Relaxed structures: P-3m1 SrMg2N2(0001) on Fd-3m Ge(111)

4 cells of SrMg2N2(0001) on 3 of Ge(111), with [2-1-10] along [1-21]; the film is strained by −3.8% and −3.8% in the plane and +2.4% along its normal. The learned potential PET-MAD placed the film on the substrate, for up to three pairs of terminations. DFT then relaxed up to 6 Å on each side of the interface, with the rest of the substrate held and the rest of the film rigid, and the same atoms of each slab alone.

The interface (42 Ge, 3 H, 24 Mg, 24 N and 12 Sr atoms), relaxed in r2SCAN+rVV10:
105
Lattice="0 6.9296 0 -6.0012 -3.4648 0 0 0 56" pbc="T T F"
H -5.991 1.156 6.848
H -1.99 1.156 6.848
H -3.99 4.621 6.848
Ge -5.992 1.157 8.39
Ge -1.992 1.157 8.39
Ge -3.992 4.622 8.39
Ge -5.993 -1.153 9.169
Ge -3.993 2.312 9.169
Ge -1.992 5.776 9.169
Ge -5.994 -1.154 11.614
Ge -3.993 2.311 11.614
Ge -1.993 5.775 11.614
Ge -3.994 0.001 12.436
Ge -5.994 3.465 12.436
Ge -1.993 3.465 12.436
Ge -4.001 0 14.885
Ge 0 0 14.885
Ge -2 3.465 14.885
Ge -4.001 -2.31 15.702
Ge -2 1.155 15.702
Ge 0 4.62 15.702
Ge -4.001 -2.31 18.152
Ge -2 1.155 18.152
Ge 0 4.62 18.152
Ge -2 -1.155 18.968
Ge -4.001 2.31 18.968
Ge 0 2.31 18.968
Ge -2 -1.155 21.418
Ge -4.001 2.31 21.418
Ge 0 2.31 21.418
Ge -4.001 0 22.235
Ge 0 0 22.235
Ge -2 3.465 22.235
Ge -3.997 -0.01 24.69
Ge -0.015 -0.001 24.689
Ge -1.999 3.475 24.689
Ge -5.989 1.156 25.511
Ge -2.017 1.173 25.511
Ge -4.016 4.604 25.511
Ge -4.014 -2.312 27.966
Ge -2.004 1.161 27.964
Ge -0.002 4.613 27.965
Ge -2.014 -1.152 28.745
Ge -0.014 2.314 28.854
Ge -4.018 2.313 28.978
N -4.019 2.313 30.874
Mg -5.113 -2.712 31.168
Mg -5.121 0.415 31.167
Mg -1.823 2.309 31.167
Mg -2.018 -1.15 31.372
N -4.023 -1.148 32.144
N -1.015 0.584 32.145
N -1.019 4.042 32.143
Sr -3.007 0.562 33.781
Sr -0.019 2.315 33.777
Sr -3.008 4.07 33.783
Sr -0.045 5.779 33.785
N -2.02 -1.149 35.524
N -5.014 -2.893 35.607
N -5.014 0.595 35.607
N -2.033 2.316 35.607
Mg -4.03 -1.149 36.154
Mg -1.015 0.592 36.154
Mg -4.02 2.316 36.177
Mg -1.015 4.04 36.155
Mg -5.021 -2.881 37.879
Mg -2.02 -1.149 37.879
Mg -5.021 0.583 37.879
Mg -2.02 2.316 37.879
N -4.021 -1.149 38.452
N -1.02 0.583 38.452
N -4.021 2.316 38.452
N -1.02 4.048 38.452
Sr -3.02 0.584 40.261
Sr -0.019 2.316 40.261
Sr -3.02 4.049 40.261
Sr -0.019 5.781 40.261
N -5.021 -2.881 42.075
N -2.02 -1.148 42.075
N -5.021 0.584 42.075
N -2.02 2.317 42.075
Mg -4.02 -1.148 42.645
Mg -1.019 0.584 42.645
Mg -4.02 2.317 42.645
Mg -1.019 4.049 42.645
Mg -5.021 -2.881 44.365
Mg -2.02 -1.149 44.365
Mg -5.021 0.583 44.365
Mg -2.02 2.316 44.365
N -4.02 -1.15 44.923
N -1.02 0.583 44.923
N -4.02 2.315 44.923
N -1.02 4.048 44.923
Sr -3.013 0.587 46.749
Sr -0.012 2.32 46.749
Sr -3.013 4.052 46.749
Sr -0.012 5.785 46.749
N -5.019 -2.883 48.539
N -2.018 -1.151 48.539
N -5.019 0.581 48.539
N -2.018 2.314 48.539
Mg -4.019 -1.15 49.155
Mg -1.018 0.583 49.155
Mg -4.019 2.315 49.155
Mg -1.018 4.047 49.155

The strained slab of P-3m1 SrMg2N2(0001) alone (24 Mg, 24 N and 12 Sr atoms), relaxed in r2SCAN+rVV10:
60
Lattice="0 6.9296 0 -6.0012 -3.4648 0 0 0 32" pbc="T T F"
Mg -5.023 -2.881 7.118
Mg -2.022 -1.149 7.118
Mg -5.023 0.583 7.118
Mg -2.022 2.316 7.118
N -4.023 -1.149 7.734
N -1.022 0.584 7.734
N -4.023 2.316 7.734
N -1.022 4.048 7.734
Sr -3.021 0.585 9.519
Sr -0.02 2.317 9.519
Sr -3.021 4.05 9.519
Sr -0.02 5.782 9.519
N -5.022 -2.879 11.325
N -2.021 -1.147 11.325
N -5.022 0.585 11.325
N -2.021 2.318 11.325
Mg -4.022 -1.147 11.9
Mg -1.021 0.585 11.9
Mg -4.022 2.318 11.9
Mg -1.021 4.05 11.9
Mg -5.021 -2.879 13.616
Mg -2.021 -1.147 13.616
Mg -5.021 0.586 13.616
Mg -2.021 2.318 13.616
N -4.022 -1.147 14.188
N -1.021 0.586 14.188
N -4.022 2.318 14.188
N -1.021 4.051 14.188
Sr -3.021 0.586 15.997
Sr -0.02 2.319 15.997
Sr -3.021 4.051 15.997
Sr -0.02 5.783 15.997
N -5.021 -2.878 17.811
N -2.021 -1.146 17.811
N -5.021 0.586 17.811
N -2.021 2.319 17.811
Mg -4.021 -1.146 18.381
Mg -1.02 0.587 18.381
Mg -4.021 2.319 18.381
Mg -1.02 4.051 18.381
Mg -5.021 -2.879 20.101
Mg -2.021 -1.147 20.101
Mg -5.021 0.586 20.101
Mg -2.021 2.318 20.101
N -4.021 -1.147 20.659
N -1.02 0.585 20.659
N -4.021 2.318 20.659
N -1.02 4.05 20.659
Sr -3.013 0.59 22.485
Sr -0.013 2.322 22.485
Sr -3.013 4.054 22.485
Sr -0.013 5.787 22.485
N -5.02 -2.881 24.276
N -2.019 -1.149 24.276
N -5.02 0.584 24.276
N -2.019 2.316 24.276
Mg -4.02 -1.147 24.892
Mg -1.019 0.585 24.892
Mg -4.02 2.317 24.892
Mg -1.019 4.05 24.892
